Relaxed crystal structures

NaAgTe (Cmcm), no spin, relaxed in r2SCAN+rVV10:
{"group": "Cmcm", "cell": {"a": 6.16, "b": 8.031, "c": 6.463}, "sites": [["Ag", "4a", 0, 0, 0], ["Te", "4c", 0, 0.2657, 0.25], ["Na", "4c", 0, 0.6567, 0.25]]}

NaAuTe (Cmcm), no spin, relaxed in r2SCAN+rVV10:
{"group": "Cmcm", "cell": {"a": 6.128, "b": 7.698, "c": 7.152}, "sites": [["Au", "4a", 0, 0, 0], ["Te", "4c", 0, 0.245, 0.25], ["Na", "4c", 0, 0.6648, 0.25]]}

NaAgTe (F-43m), no spin, relaxed in r2SCAN+rVV10:
{"group": "F-43m", "cell": {"a": 6.696}, "sites": [["Te", "4a", 0, 0, 0], ["Na", "4b", 0.5, 0.5, 0.5], ["Ag", "4c", 0.25, 0.25, 0.25]]}

NaAuTe (F-43m), no spin, relaxed in r2SCAN+rVV10:
{"group": "F-43m", "cell": {"a": 6.643}, "sites": [["Te", "4a", 0, 0, 0], ["Na", "4b", 0.5, 0.5, 0.5], ["Au", "4c", 0.25, 0.25, 0.25]]}

NaAgTe (F-43m), no spin, relaxed in r2SCAN+rVV10:
{"group": "F-43m", "cell": {"a": 6.836}, "sites": [["Ag", "4a", 0, 0, 0], ["Na", "4b", 0.5, 0.5, 0.5], ["Te", "4c", 0.25, 0.25, 0.25]]}

NaAuTe (F-43m), no spin, relaxed in r2SCAN+rVV10:
{"group": "F-43m", "cell": {"a": 6.726}, "sites": [["Au", "4a", 0, 0, 0], ["Na", "4b", 0.5, 0.5, 0.5], ["Te", "4c", 0.25, 0.25, 0.25]]}
